Relaxed structures: Fm-3m SrS(100) on R-3m KNdS2(10-14)

2 cells of SrS(100) on 1 of KNdS2(10-14), with [011] along [1-210]; the film is strained by +2.5% and −2.1% in the plane and +0.1% along its normal. The learned potential PET-MAD placed the film on the substrate, for up to three pairs of terminations. DFT then relaxed up to 6 Å on each side of the interface, with the rest of the substrate held and the rest of the film rigid, and the same atoms of each slab alone.

The interface (6 K, 6 Nd, 24 S and 12 Sr atoms), relaxed in r2SCAN+rVV10:
48
Lattice="4.1721 0 0 0 8.7373 0 0 0 48" pbc="T T F"
S 0.002 1.05 7.28
K 2.09 7.376 7.338
Nd 2.086 2.894 7.538
S 0.001 4.919 7.578
S 2.085 3.065 10.348
Nd 4.17 5.086 10.448
K 4.171 0.676 10.462
S 2.082 7.044 10.607
S 0 5.183 13.382
K 2.086 2.761 13.539
Nd 2.086 7.129 13.539
S 0 0.339 13.696
S 2.086 7.175 16.396
Nd 0 0.384 16.554
K 0 4.753 16.554
S 2.086 2.331 16.711
S 0.001 0.474 19.412
Nd 2.088 2.416 19.588
K 2.085 6.779 19.556
S 0.001 4.348 19.742
K 0.006 0.077 22.54
S 2.089 2.518 22.505
Nd 0.004 4.522 22.606
S 2.09 6.404 22.665
S 0.004 4.455 25.52
Sr 2.09 2.245 25.57
Sr 2.09 6.706 25.603
S 0.004 0.117 25.664
Sr 0.005 0.12 28.612
S 2.091 2.316 28.594
Sr 0.005 4.48 28.594
S 2.091 6.653 28.607
S 0.005 0.116 31.607
Sr 2.091 2.3 31.607
S 0.005 4.484 31.607
Sr 2.091 6.669 31.607
Sr 0.005 0.116 34.623
S 2.091 2.3 34.623
Sr 0.005 4.484 34.623
S 2.091 6.669 34.623
S 0.008 0.12 37.625
Sr 2.096 2.304 37.641
S 0.008 4.489 37.625
Sr 2.096 6.673 37.641
Sr 0.01 0.118 40.577
S 2.096 2.303 40.624
Sr 0.01 4.487 40.577
S 2.096 6.672 40.624

The strained slab of Fm-3m SrS(100) alone (12 S and 12 Sr atoms), relaxed in r2SCAN+rVV10:
24
Lattice="4.1721 0 0 0 8.7373 0 0 0 28.8" pbc="T T F"
S 0.007 0.147 6.889
Sr 2.096 2.328 6.938
S 0.009 4.515 6.888
Sr 2.094 6.698 6.937
Sr 0.005 0.145 9.874
S 2.09 2.33 9.891
Sr 0.006 4.513 9.874
S 2.091 6.699 9.892
S 0.005 0.143 12.895
Sr 2.091 2.328 12.895
S 0.005 4.512 12.895
Sr 2.091 6.697 12.895
Sr 0.005 0.143 15.911
S 2.091 2.328 15.911
Sr 0.005 4.512 15.911
S 2.091 6.697 15.911
S 0.008 0.148 18.913
Sr 2.096 2.332 18.929
S 0.008 4.516 18.913
Sr 2.096 6.7 18.929
Sr 0.01 0.146 21.865
S 2.096 2.331 21.912
Sr 0.01 4.514 21.865
S 2.096 6.7 21.912
